Relaxed structures from a DFT study of these cases:
- Ni vacancy in Ni2Si (Pnma)
- Si vacancy in Ni2Si (Pnma)
- interstitial Ni in Ni2Si (Pnma)
- Ni on Si's site in Ni2Si (Pnma)
- interstitial Si in Ni2Si (Pnma)
- Si on Ni's site in Ni2Si (Pnma)

They can include metastable forms and reference structures, such as a clean host or a free molecule. Learned potentials proposed many of the starting structures, and made any amorphous part.

A periodic cell (Ni127Si65), relaxed in r2SCAN:
192
Lattice="0 0 -14.0234 -9.8574 -7.398 -7.0117 -9.8574 7.398 7.0117" pbc="T T T"
Ni -10.702 -6.471 -17.948
Ni -9.011 -4.625 -17.11
Si -11.285 -4.622 -16.724
Si -6.37 -4.639 -16.724
Ni -12.526 -2.774 -16.086
Ni -7.608 -2.774 -16.069
Ni -10.064 -6.467 -15.475
Ni -14.989 -2.774 -15.46
Ni -10.067 -2.774 -15.466
Ni -5.119 -2.774 -15.486
Si -8.822 -4.622 -14.823
Si -13.744 -0.927 -14.826
Si -8.822 -0.927 -14.823
Si -3.884 -0.924 -14.83
Ni -11.472 -4.626 -14.439
Ni -6.547 -4.616 -14.442
Ni -16.427 -0.926 -14.446
Ni -11.472 -0.922 -14.439
Ni -6.547 -0.932 -14.442
Ni -1.606 -0.93 -14.41
Ni -13.155 -2.774 -13.605
Ni -8.236 -2.774 -13.597
Si -10.873 -6.478 -13.216
Si -15.841 -2.774 -13.224
Si -10.888 -2.774 -13.222
Si -5.96 -2.774 -13.225
Ni -9.648 -4.623 -12.57
Ni -14.581 -0.931 -12.591
Ni -9.648 -0.926 -12.57
Ni -4.714 -0.936 -12.582
Ni -12.117 -4.618 -11.966
Ni -7.183 -4.634 -11.961
Ni -17.042 -0.925 -11.963
Ni -12.117 -0.93 -11.966
Ni -7.183 -0.914 -11.961
Ni -2.255 -0.926 -11.963
Si -13.362 -2.774 -11.326
Si -8.412 -2.774 -11.316
Si -18.287 0.924 -11.324
Si -13.324 0.937 -11.322
Si -8.464 0.925 -11.317
Si -3.489 0.923 -11.315
Ni -10.734 -6.463 -10.934
Ni -15.634 -2.774 -10.941
Ni -10.689 -2.774 -10.941
Ni -5.774 -2.774 -10.939
Ni -15.612 0.918 -10.938
Ni -10.734 0.915 -10.934
Ni -5.754 0.916 -10.934
Ni -9.008 -4.621 -10.094
Ni -13.955 -0.931 -10.109
Ni -9.008 -0.928 -10.094
Ni -4.082 -0.928 -10.1
Ni -13.943 2.762 -10.098
Ni -9.068 2.831 -10.13
Ni -4.076 2.773 -10.098
Si -11.276 -4.604 -9.709
Si -6.36 -4.627 -9.713
Si -16.219 -0.924 -9.715
Si -11.276 -0.944 -9.709
Si -6.36 -0.922 -9.713
Si -1.433 -0.922 -9.719
Si -6.342 2.77 -9.71
Si -11.353 2.664 -9.634
Ni -12.498 4.624 -9.201
Ni -12.54 -2.774 -9.076
Ni -7.594 -2.774 -9.067
Ni -17.462 0.92 -9.07
Ni -7.609 0.94 -9.09
Ni -2.671 0.924 -9.064
Ni -12.559 0.852 -9.046
Ni -7.588 4.624 -9.048
Ni -10.092 4.624 -8.553
Ni -10.072 -6.462 -8.452
Ni -15.004 -2.774 -8.458
Ni -10.063 -2.774 -8.451
Ni -5.131 -2.774 -8.463
Ni -15.004 0.932 -8.453
Ni -10.072 0.914 -8.452
Ni -5.14 0.932 -8.452
Si -8.812 -4.62 -7.813
Si -13.771 -0.929 -7.81
Si -8.812 -0.928 -7.813
Si -3.901 -0.917 -7.816
Si -13.742 2.773 -7.818
Si -8.844 2.775 -7.83
Si -3.887 2.777 -7.815
Si -8.844 6.472 -7.83
Ni -11.491 -4.609 -7.425
Ni -6.537 -4.624 -7.429
Ni -16.412 -0.924 -7.429
Ni -11.491 -0.939 -7.425
Ni -6.537 -0.924 -7.429
Ni -1.627 -0.9 -7.427
Ni -11.463 2.78 -7.398
Ni -6.569 2.776 -7.434
Ni -13.174 -2.774 -6.592
Ni -8.217 -2.774 -6.59
Ni -18.101 0.928 -6.592
Ni -13.172 0.924 -6.583
Ni -8.244 0.926 -6.603
Ni -3.295 0.931 -6.587
Ni -13.14 4.624 -6.617
Ni -8.269 4.624 -6.605
Si -10.893 -6.46 -6.205
Si -15.83 -2.774 -6.209
Si -10.9 -2.774 -6.202
Si -5.938 -2.774 -6.211
Si -15.816 0.93 -6.21
Si -10.893 0.911 -6.205
Si -5.974 0.933 -6.207
Si -10.862 4.624 -6.203
Ni -9.648 -4.615 -5.569
Ni -14.579 -0.933 -5.561
Ni -9.648 -0.934 -5.569
Ni -4.708 -0.903 -5.564
Ni -14.571 2.785 -5.571
Ni -9.644 2.765 -5.56
Ni -4.724 2.781 -5.58
Ni -9.644 6.482 -5.56
Ni -7.188 -4.645 -4.962
Ni -17.034 -0.863 -4.951
Ni -7.188 -0.903 -4.962
Ni -12.112 2.775 -4.951
Ni -7.185 2.774 -4.951
Ni -12.111 -4.623 -4.948
Ni -2.206 -1.063 -4.876
Ni -12.111 -0.925 -4.948
Si -13.349 -2.774 -4.308
Si -8.416 -2.774 -4.308
Si -18.322 0.924 -4.305
Si -13.347 0.926 -4.303
Si -8.429 0.926 -4.312
Si -3.466 0.912 -4.31
Si -13.356 4.624 -4.318
Si -8.429 4.624 -4.312
Ni -15.633 -2.774 -3.917
Ni -10.691 -2.774 -3.922
Ni -5.872 -2.774 -3.913
Ni -15.611 0.933 -3.922
Ni -10.702 0.923 -3.925
Ni -5.755 0.931 -3.927
Ni -10.708 4.624 -3.93
Ni -13.933 -0.923 -3.086
Ni -9.011 -0.923 -3.087
Ni -4.086 -0.913 -3.086
Ni -13.94 2.777 -3.088
Ni -9.015 2.773 -3.09
Ni -4.098 2.78 -3.097
Ni -9.015 6.475 -3.09
Si -16.199 -0.921 -2.698
Si -11.285 -0.927 -2.701
Si -6.37 -0.91 -2.7
Si -11.291 2.771 -2.707
Si -6.362 2.774 -2.704
Si -1.496 -0.815 -2.622
Ni -17.466 0.909 -2.078
Ni -12.529 0.926 -2.053
Ni -7.605 0.929 -2.059
Ni -12.525 4.624 -2.056
Ni -7.602 4.624 -2.064
Ni -2.701 0.998 -2.034
Ni -10.064 0.918 -1.452
Ni -10.058 4.624 -1.496
Ni -14.997 0.917 -1.44
Ni -5.146 0.917 -1.442
Si -13.758 2.766 -0.804
Si -8.83 2.768 -0.806
Si -3.914 2.778 -0.798
Si -8.83 6.479 -0.806
Ni -11.484 2.749 -0.415
Ni -6.555 2.774 -0.417
Ni -18.102 0.923 0.409
Ni -13.152 0.919 0.424
Ni -8.243 0.921 0.42
Ni -3.315 0.926 0.428
Ni -13.17 4.624 0.407
Ni -8.254 4.624 0.4
Si -10.873 4.624 0.67
Si -15.831 0.916 0.804
Si -10.873 0.929 0.808
Si -5.959 0.919 0.802
Ni -14.566 2.753 1.447
Ni -9.663 2.814 1.459
Ni -4.722 2.783 1.451
Ni -9.663 6.433 1.459
Ni -7.176 2.712 2.061
Ni -12.063 2.913 2.136
Si -13.536 4.624 2.654
Si -8.187 4.624 2.697
Si -10.612 4.624 3.115
Ni -9.068 6.417 3.893

A periodic cell (Ni129Si63), relaxed in r2SCAN:
192
Lattice="0 0 -14.0234 -9.8574 -7.398 -7.0117 -9.8574 7.398 7.0117" pbc="T T T"
Ni -10.693 -6.476 -17.955
Ni -9.019 -4.62 -17.115
Si -11.291 -4.625 -16.733
Si -6.343 -4.618 -16.73
Ni -12.533 -2.774 -16.077
Ni -7.6 -2.774 -16.097
Ni -10.06 -6.45 -15.485
Ni -15.002 -2.774 -15.467
Ni -10.068 -2.774 -15.471
Ni -5.149 -2.774 -15.463
Si -8.814 -4.616 -14.835
Si -13.761 -0.924 -14.826
Si -8.814 -0.933 -14.835
Si -3.905 -0.922 -14.821
Ni -11.488 -4.619 -14.449
Ni -6.545 -4.626 -14.443
Ni -16.407 -0.925 -14.442
Ni -11.488 -0.93 -14.449
Ni -6.545 -0.923 -14.443
Ni -1.63 -0.92 -14.441
Ni -13.17 -2.774 -13.602
Ni -8.228 -2.774 -13.607
Si -10.899 -6.464 -13.233
Si -15.816 -2.774 -13.216
Si -10.894 -2.774 -13.224
Si -5.958 -2.774 -13.216
Ni -9.645 -4.622 -12.587
Ni -14.575 -0.922 -12.576
Ni -9.645 -0.927 -12.587
Ni -4.725 -0.917 -12.572
Ni -12.11 -4.617 -11.964
Ni -7.182 -4.625 -11.962
Ni -17.038 -0.924 -11.961
Ni -12.11 -0.931 -11.964
Ni -7.182 -0.924 -11.962
Ni -2.261 -0.923 -11.961
Si -13.36 -2.774 -11.318
Si -8.422 -2.774 -11.321
Si -18.279 0.928 -11.32
Si -13.343 0.925 -11.316
Si -8.419 0.938 -11.323
Si -3.505 0.922 -11.322
Ni -10.703 -6.458 -10.932
Ni -15.63 -2.774 -10.931
Ni -10.693 -2.774 -10.94
Ni -5.778 -2.774 -10.933
Ni -15.617 0.927 -10.938
Ni -10.703 0.91 -10.932
Ni -5.778 0.933 -10.937
Ni -9.008 -4.627 -10.102
Ni -13.953 -0.927 -10.096
Ni -9.008 -0.921 -10.102
Ni -4.1 -0.921 -10.095
Ni -13.928 2.778 -10.099
Ni -9.052 2.779 -10.079
Ni -4.075 2.771 -10.098
Si -11.284 -4.618 -9.713
Si -6.368 -4.629 -9.715
Si -16.227 -0.923 -9.71
Si -11.284 -0.93 -9.713
Si -6.368 -0.919 -9.715
Si -1.424 -0.929 -9.728
Si -11.325 2.762 -9.715
Si -6.349 2.785 -9.712
Ni -12.537 -2.774 -9.075
Ni -7.603 -2.774 -9.071
Ni -17.457 0.939 -9.077
Ni -12.538 0.913 -9.064
Ni -7.605 0.935 -9.074
Ni -2.675 0.924 -9.078
Ni -7.615 4.624 -9.114
Ni -12.549 4.624 -9.028
Ni -10.068 -6.471 -8.453
Ni -10.065 -2.774 -8.458
Ni -5.135 -2.774 -8.457
Ni -15.004 0.913 -8.45
Ni -10.068 0.923 -8.453
Ni -5.139 0.917 -8.457
Ni -15.011 -2.774 -8.44
Ni -10.074 4.624 -8.45
Si -8.819 -4.624 -7.817
Si -13.753 -0.929 -7.813
Si -8.819 -0.925 -7.817
Si -3.878 -0.938 -7.808
Si -13.762 2.771 -7.81
Si -8.822 2.778 -7.81
Si -3.904 2.774 -7.815
Si -8.822 6.47 -7.81
Ni -1.621 -0.894 -7.465
Ni -11.48 -4.621 -7.433
Ni -6.548 -4.621 -7.43
Ni -16.458 -0.923 -7.432
Ni -11.48 -0.927 -7.433
Ni -6.548 -0.928 -7.43
Ni -11.488 2.769 -7.429
Ni -6.549 2.774 -7.43
Ni -13.165 -2.774 -6.589
Ni -8.22 -2.774 -6.593
Ni -18.079 0.942 -6.607
Ni -13.168 0.921 -6.59
Ni -8.229 0.924 -6.592
Ni -3.312 0.927 -6.595
Ni -13.179 4.624 -6.58
Ni -8.228 4.624 -6.591
Si -10.891 -6.473 -6.211
Si -15.841 -2.774 -6.207
Si -10.891 -2.774 -6.212
Si -5.939 -2.774 -6.211
Si -15.826 0.913 -6.207
Si -10.891 0.925 -6.211
Si -5.958 0.921 -6.209
Si -10.899 4.624 -6.223
Ni -9.642 -4.621 -5.574
Ni -14.58 -0.928 -5.569
Ni -9.642 -0.928 -5.574
Ni -4.707 -0.926 -5.566
Ni -14.582 2.766 -5.561
Ni -9.646 2.775 -5.569
Ni -4.718 2.772 -5.564
Ni -9.646 6.472 -5.569
Ni -12.108 -4.634 -4.958
Ni -12.108 -0.915 -4.958
Ni -2.241 -0.889 -4.985
Ni -7.173 -4.617 -4.945
Ni -17.038 -0.974 -4.919
Ni -7.173 -0.932 -4.945
Ni -12.118 2.772 -4.95
Ni -7.181 2.774 -4.95
Si -13.323 -2.774 -4.304
Si -8.432 -2.774 -4.316
Si -18.277 0.912 -4.311
Si -13.362 0.928 -4.31
Si -8.421 0.922 -4.308
Si -3.486 0.925 -4.304
Si -13.363 4.624 -4.302
Si -8.423 4.624 -4.296
Ni -10.696 4.624 -3.956
Ni -15.571 -2.774 -3.927
Ni -10.707 -2.774 -3.928
Ni -5.718 -2.774 -3.933
Ni -15.635 0.916 -3.925
Ni -10.693 0.927 -3.931
Ni -5.76 0.923 -3.926
Ni -13.932 -0.921 -3.087
Ni -9.019 -0.928 -3.092
Ni -4.071 -0.929 -3.087
Ni -13.957 2.77 -3.083
Ni -8.999 2.766 -3.076
Ni -4.096 2.776 -3.085
Ni -8.999 6.482 -3.076
Si -16.206 -0.935 -2.7
Si -11.291 -0.924 -2.71
Si -6.343 -0.93 -2.707
Si -1.468 -0.912 -2.704
Si -11.282 2.779 -2.716
Si -6.37 2.773 -2.699
Ni -17.462 0.914 -2.062
Ni -12.532 0.925 -2.066
Ni -7.6 0.91 -2.065
Ni -2.681 0.937 -2.052
Ni -12.541 4.624 -2.07
Ni -7.611 4.624 -2.046
Ni -10.06 0.902 -1.462
Ni -10.083 4.624 -1.548
Ni -14.996 0.933 -1.445
Ni -5.146 0.936 -1.439
Si -13.735 2.787 -0.796
Si -8.918 2.796 -0.751
Si -3.896 2.779 -0.802
Si -8.918 6.452 -0.751
Ni -11.478 2.743 -0.453
Ni -6.601 2.773 -0.42
Ni -18.087 0.925 0.42
Ni -13.169 0.922 0.417
Ni -8.222 0.908 0.405
Ni -3.311 0.929 0.422
Ni -13.12 4.624 0.42
Ni -8.238 4.624 0.428
Si -15.815 0.928 0.803
Si -10.899 0.916 0.791
Si -5.969 0.937 0.805
Ni -10.714 4.624 0.762
Ni -14.565 2.775 1.446
Ni -4.723 2.778 1.442
Ni -9.617 2.669 1.501
Ni -9.617 6.578 1.501
Ni -12.098 2.739 2.027
Ni -7.181 2.824 2.093
Si -13.274 4.624 2.689
Si -8.601 4.624 2.652
Ni -10.817 4.624 3.128
Ni -9.052 6.469 3.944
